Relaxed structures from a DFT study of AlH2Cl adsorbed on Al-terminated γ-TiAl(110)

They can include metastable forms and reference structures, such as a clean host or a free molecule. Learned potentials proposed many of the starting structures, and made any amorphous part.

A slab (Al49ClH2Ti36), relaxed in rev-vdW-DF2 with the first 48 atoms held:
88
Lattice="12.1905 0 0 -4.0635 11.2331 0 0 0 25" pbc="T T F"
Al 0 1.404 6
Al 4.064 1.404 6
Al 8.127 1.404 6
Al 0 4.212 6
Al 4.064 4.212 6
Al 8.127 4.212 6
Al 0 7.021 6
Al 4.064 7.021 6
Al 8.127 7.021 6
Al 0 9.829 6
Al 4.064 9.829 6
Al 8.127 9.829 6
Ti 2.032 0 7.404
Ti 6.095 0 7.404
Ti 10.159 0 7.404
Ti 2.032 2.808 7.404
Ti 6.095 2.808 7.404
Ti 10.159 2.808 7.404
Ti -2.032 5.617 7.404
Ti 2.032 5.617 7.404
Ti 6.095 5.617 7.404
Ti -2.032 8.425 7.404
Ti 2.032 8.425 7.404
Ti 6.095 8.425 7.404
Al 0 1.404 8.808
Al 4.064 1.404 8.808
Al 8.127 1.404 8.808
Al 0 4.212 8.808
Al 4.064 4.212 8.808
Al 8.127 4.212 8.808
Al 0 7.021 8.808
Al 4.064 7.021 8.808
Al 8.127 7.021 8.808
Al 0 9.829 8.808
Al 4.064 9.829 8.808
Al 8.127 9.829 8.808
Ti 2.032 0 10.212
Ti 6.095 0 10.212
Ti 10.159 0 10.212
Ti 2.032 2.808 10.212
Ti 6.095 2.808 10.212
Ti 10.159 2.808 10.212
Ti -2.032 5.617 10.212
Ti 2.032 5.617 10.212
Ti 6.095 5.617 10.212
Ti -2.032 8.425 10.212
Ti 2.032 8.425 10.212
Ti 6.095 8.425 10.212
Al 0.003 1.404 11.642
Al 4.066 1.407 11.641
Al 8.125 1.404 11.635
Al -0.002 4.208 11.637
Al 4.065 4.214 11.633
Al 8.128 4.212 11.635
Al -0.001 7.018 11.633
Al 4.065 7.023 11.634
Al 8.127 7.026 11.638
Al 0.003 9.828 11.641
Al 4.061 9.829 11.634
Al 8.13 9.828 11.643
Ti 6.11 2.807 13.037
Ti 2.03 5.619 13.035
Ti 6.103 5.615 13.042
Ti 10.153 5.617 13.044
Ti 2.044 8.426 13.033
Ti 2.042 0 13.065
Ti 6.086 0.002 13.065
Ti 10.156 0 13.058
Ti 2.042 2.808 13.067
Ti 10.149 2.803 13.059
Ti -2.017 8.426 13.069
Ti 6.083 8.432 13.059
Al 0.007 1.402 14.377
Al 8.133 1.4 14.379
Al 0 4.21 14.361
Al 4.068 4.229 14.355
Al 8.126 4.212 14.373
Al 0.005 7.003 14.356
Al 4.062 7.023 14.369
Al 8.127 7.026 14.363
Al 4.065 9.831 14.379
Al 8.133 9.832 14.376
Al 3.974 1.458 14.507
Al -0.085 9.779 14.509
Al 5.756 0.008 15.76
H 4.502 1.209 16.162
H 0.449 10.03 16.163
Cl 7.105 0.026 17.441

A slab (Al49ClH2Ti36), relaxed in rev-vdW-DF2 with the first 48 atoms held:
88
Lattice="12.1905 0 0 -4.0635 11.2331 0 0 0 25" pbc="T T F"
Al 0 1.404 6
Al 4.064 1.404 6
Al 8.127 1.404 6
Al 0 4.212 6
Al 4.064 4.212 6
Al 8.127 4.212 6
Al 0 7.021 6
Al 4.064 7.021 6
Al 8.127 7.021 6
Al 0 9.829 6
Al 4.064 9.829 6
Al 8.127 9.829 6
Ti 2.032 0 7.404
Ti 6.095 0 7.404
Ti 10.159 0 7.404
Ti 2.032 2.808 7.404
Ti 6.095 2.808 7.404
Ti 10.159 2.808 7.404
Ti -2.032 5.617 7.404
Ti 2.032 5.617 7.404
Ti 6.095 5.617 7.404
Ti -2.032 8.425 7.404
Ti 2.032 8.425 7.404
Ti 6.095 8.425 7.404
Al 0 1.404 8.808
Al 4.064 1.404 8.808
Al 8.127 1.404 8.808
Al 0 4.212 8.808
Al 4.064 4.212 8.808
Al 8.127 4.212 8.808
Al 0 7.021 8.808
Al 4.064 7.021 8.808
Al 8.127 7.021 8.808
Al 0 9.829 8.808
Al 4.064 9.829 8.808
Al 8.127 9.829 8.808
Ti 2.032 0 10.212
Ti 6.095 0 10.212
Ti 10.159 0 10.212
Ti 2.032 2.808 10.212
Ti 6.095 2.808 10.212
Ti 10.159 2.808 10.212
Ti -2.032 5.617 10.212
Ti 2.032 5.617 10.212
Ti 6.095 5.617 10.212
Ti -2.032 8.425 10.212
Ti 2.032 8.425 10.212
Ti 6.095 8.425 10.212
Al -0.005 1.406 11.603
Al 0.012 4.239 11.608
Al 4.068 4.198 11.645
Al 8.118 4.2 11.647
Al 0.005 7.042 11.629
Al 4.065 7.019 11.638
Al 8.121 7.003 11.633
Al 4.061 9.839 11.639
Al 8.115 9.809 11.613
Al 0.003 9.852 11.649
Al 4.066 1.395 11.654
Al 8.135 1.404 11.66
Ti 1.971 2.816 13.017
Ti 10.243 2.859 13.007
Ti -1.999 5.634 13.032
Ti 2.028 5.638 13.035
Ti -2.056 8.425 13.032
Ti 6.112 8.391 13.049
Ti 2.029 8.453 13.026
Ti -2.129 11.22 13.016
Ti 6.136 11.224 13.024
Ti 6.097 2.758 13.14
Ti 6.078 5.579 13.063
Ti 6.138 0.021 13.235
Al 8.167 4.214 14.345
Al -0.084 9.84 14.343
Al 4.168 9.821 14.349
Al -0.019 1.413 14.366
Al 3.851 1.399 14.353
Al 0.015 4.249 14.364
Al 4.019 4.188 14.369
Al 4.048 7.021 14.364
Al 8.133 6.99 14.36
Al 0.008 7.061 14.361
Al 8.112 9.806 14.36
Al 8.522 1.487 14.523
H 2.586 10.808 14.982
Al 6.232 1.347 15.609
H 7.942 1.322 16.139
Cl 5.299 1.354 17.537

A slab (Al49ClH2Ti36), relaxed in rev-vdW-DF2 with the first 48 atoms held:
88
Lattice="12.1905 0 0 -4.0635 11.2331 0 0 0 25" pbc="T T F"
Al 0 1.404 6
Al 4.064 1.404 6
Al 8.127 1.404 6
Al 0 4.212 6
Al 4.064 4.212 6
Al 8.127 4.212 6
Al 0 7.021 6
Al 4.064 7.021 6
Al 8.127 7.021 6
Al 0 9.829 6
Al 4.064 9.829 6
Al 8.127 9.829 6
Ti 2.032 0 7.404
Ti 6.095 0 7.404
Ti 10.159 0 7.404
Ti 2.032 2.808 7.404
Ti 6.095 2.808 7.404
Ti 10.159 2.808 7.404
Ti -2.032 5.617 7.404
Ti 2.032 5.617 7.404
Ti 6.095 5.617 7.404
Ti -2.032 8.425 7.404
Ti 2.032 8.425 7.404
Ti 6.095 8.425 7.404
Al 0 1.404 8.808
Al 4.064 1.404 8.808
Al 8.127 1.404 8.808
Al 0 4.212 8.808
Al 4.064 4.212 8.808
Al 8.127 4.212 8.808
Al 0 7.021 8.808
Al 4.064 7.021 8.808
Al 8.127 7.021 8.808
Al 0 9.829 8.808
Al 4.064 9.829 8.808
Al 8.127 9.829 8.808
Ti 2.032 0 10.212
Ti 6.095 0 10.212
Ti 10.159 0 10.212
Ti 2.032 2.808 10.212
Ti 6.095 2.808 10.212
Ti 10.159 2.808 10.212
Ti -2.032 5.617 10.212
Ti 2.032 5.617 10.212
Ti 6.095 5.617 10.212
Ti -2.032 8.425 10.212
Ti 2.032 8.425 10.212
Ti 6.095 8.425 10.212
Al -0.002 1.399 11.637
Al 4.065 1.406 11.633
Al 8.128 1.404 11.635
Al -0.001 4.209 11.633
Al 4.065 4.215 11.634
Al 8.127 4.217 11.638
Al 0.003 7.019 11.641
Al 4.062 7.021 11.635
Al 8.13 7.02 11.643
Al 0.003 9.832 11.641
Al 4.062 9.828 11.635
Al 8.13 9.829 11.642
Ti 2.031 2.811 13.036
Ti 6.103 2.807 13.042
Ti 10.152 2.808 13.044
Ti 2.044 5.618 13.034
Ti 2.045 11.231 13.037
Ti 2.042 -0.001 13.066
Ti -2.019 5.617 13.068
Ti 6.084 5.624 13.059
Ti -2.023 8.425 13.062
Ti 2.021 8.426 13.066
Ti 6.094 8.425 13.059
Ti 6.085 11.227 13.06
Al 0 1.401 14.361
Al 4.068 1.421 14.355
Al 8.125 1.403 14.373
Al 0.004 4.194 14.356
Al 4.062 4.215 14.369
Al 8.127 4.217 14.364
Al 4.066 7.023 14.38
Al 8.134 7.024 14.377
Al 4.069 9.823 14.38
Al 8.135 9.827 14.378
Al -0.09 6.97 14.508
Al -0.091 9.883 14.507
Al 1.688 8.427 15.76
H 0.444 7.218 16.163
H 0.441 9.632 16.163
Cl 3.043 8.432 17.436

A slab (Al49ClH2Ti36), relaxed in rev-vdW-DF2 with the first 48 atoms held:
88
Lattice="12.1905 0 0 -4.0635 11.2331 0 0 0 25" pbc="T T F"
Al 0 1.404 6
Al 4.064 1.404 6
Al 8.127 1.404 6
Al 0 4.212 6
Al 4.064 4.212 6
Al 8.127 4.212 6
Al 0 7.021 6
Al 4.064 7.021 6
Al 8.127 7.021 6
Al 0 9.829 6
Al 4.064 9.829 6
Al 8.127 9.829 6
Ti 2.032 0 7.404
Ti 6.095 0 7.404
Ti 10.159 0 7.404
Ti 2.032 2.808 7.404
Ti 6.095 2.808 7.404
Ti 10.159 2.808 7.404
Ti -2.032 5.617 7.404
Ti 2.032 5.617 7.404
Ti 6.095 5.617 7.404
Ti -2.032 8.425 7.404
Ti 2.032 8.425 7.404
Ti 6.095 8.425 7.404
Al 0 1.404 8.808
Al 4.064 1.404 8.808
Al 8.127 1.404 8.808
Al 0 4.212 8.808
Al 4.064 4.212 8.808
Al 8.127 4.212 8.808
Al 0 7.021 8.808
Al 4.064 7.021 8.808
Al 8.127 7.021 8.808
Al 0 9.829 8.808
Al 4.064 9.829 8.808
Al 8.127 9.829 8.808
Ti 2.032 0 10.212
Ti 6.095 0 10.212
Ti 10.159 0 10.212
Ti 2.032 2.808 10.212
Ti 6.095 2.808 10.212
Ti 10.159 2.808 10.212
Ti -2.032 5.617 10.212
Ti 2.032 5.617 10.212
Ti 6.095 5.617 10.212
Ti -2.032 8.425 10.212
Ti 2.032 8.425 10.212
Ti 6.095 8.425 10.212
Al 0.002 1.405 11.633
Al 4.067 1.411 11.636
Al 8.122 1.395 11.634
Al 0 4.213 11.633
Al 4.065 4.226 11.643
Al 8.125 4.213 11.632
Al -0.004 7.016 11.635
Al 8.13 7.016 11.635
Al -0.001 9.832 11.63
Al 4.062 9.813 11.648
Al 8.13 9.83 11.629
Al 4.064 7.03 11.659
Ti 2.036 0.009 13.031
Ti 10.151 2.795 13.013
Ti 10.158 5.609 13.049
Ti -2.033 8.419 13.008
Ti 2.035 11.225 13.048
Ti 6.089 11.223 13.043
Ti 2.039 2.825 13.052
Ti 6.096 2.818 13.052
Ti 2.012 5.635 13.077
Ti 6.116 5.635 13.078
Ti 1.969 8.417 13.095
Ti 6.159 8.416 13.094
Al -0.001 1.415 14.354
Al 4.064 1.414 14.358
Al 8.129 1.401 14.363
Al -0.002 4.201 14.355
Al 4.067 4.232 14.372
Al 8.125 4.204 14.355
Al 4.065 7.034 14.382
Al 4.064 9.811 14.364
Al -0.025 9.851 14.364
Al 8.153 9.853 14.364
Al 0.034 7.043 14.552
Al 8.095 7.044 14.553
Al -2.03 5.957 15.769
H -0.66 6.986 16.187
H 8.789 6.979 16.192
Cl 10.172 4.519 17.379

A slab (Al49ClH2Ti36), relaxed in rev-vdW-DF2 with the first 48 atoms held:
88
Lattice="12.1905 0 0 -4.0635 11.2331 0 0 0 25" pbc="T T F"
Al 0 1.404 6
Al 4.064 1.404 6
Al 8.127 1.404 6
Al 0 4.212 6
Al 4.064 4.212 6
Al 8.127 4.212 6
Al 0 7.021 6
Al 4.064 7.021 6
Al 8.127 7.021 6
Al 0 9.829 6
Al 4.064 9.829 6
Al 8.127 9.829 6
Ti 2.032 0 7.404
Ti 6.095 0 7.404
Ti 10.159 0 7.404
Ti 2.032 2.808 7.404
Ti 6.095 2.808 7.404
Ti 10.159 2.808 7.404
Ti -2.032 5.617 7.404
Ti 2.032 5.617 7.404
Ti 6.095 5.617 7.404
Ti -2.032 8.425 7.404
Ti 2.032 8.425 7.404
Ti 6.095 8.425 7.404
Al 0 1.404 8.808
Al 4.064 1.404 8.808
Al 8.127 1.404 8.808
Al 0 4.212 8.808
Al 4.064 4.212 8.808
Al 8.127 4.212 8.808
Al 0 7.021 8.808
Al 4.064 7.021 8.808
Al 8.127 7.021 8.808
Al 0 9.829 8.808
Al 4.064 9.829 8.808
Al 8.127 9.829 8.808
Ti 2.032 0 10.212
Ti 6.095 0 10.212
Ti 10.159 0 10.212
Ti 2.032 2.808 10.212
Ti 6.095 2.808 10.212
Ti 10.159 2.808 10.212
Ti -2.032 5.617 10.212
Ti 2.032 5.617 10.212
Ti 6.095 5.617 10.212
Ti -2.032 8.425 10.212
Ti 2.032 8.425 10.212
Ti 6.095 8.425 10.212
Al -0.007 1.413 11.628
Al 4.059 1.387 11.641
Al 8.136 1.412 11.634
Al 0.004 4.23 11.64
Al 4.059 4.196 11.63
Al 8.127 4.213 11.635
Al 0.005 7.037 11.642
Al 4.071 7.015 11.62
Al 8.122 7.018 11.631
Al 4.08 9.843 11.626
Al 8.101 9.826 11.616
Al -0.004 9.822 11.663
Ti 10.168 2.84 13.04
Ti 6.06 5.594 13.028
Ti 2.124 8.434 13.043
Ti 6.083 8.437 13.03
Ti -2.098 11.224 13.022
Ti 10.184 0.012 13.057
Ti 2.025 2.798 13.05
Ti 6.091 2.784 13.052
Ti -2.026 5.64 13.053
Ti 2.07 5.628 13.051
Ti -2.095 8.432 13.083
Ti 2.088 11.227 13.063
H -2.537 9.837 14.177
Al 0.08 7.05 14.342
Al 8.011 6.989 14.333
Al -0.017 1.432 14.372
Al 4.048 1.355 14.354
Al 8.153 1.421 14.365
Al 0.006 4.244 14.368
Al 4.062 4.184 14.366
Al 8.117 4.215 14.354
Al 4.092 7.017 14.364
Al 0.103 9.817 14.379
Al 4.105 9.843 14.378
Al 7.873 9.849 14.648
Al -2.216 8.385 15.717
H -3.474 9.605 16.187
Cl -1.676 7.592 17.626
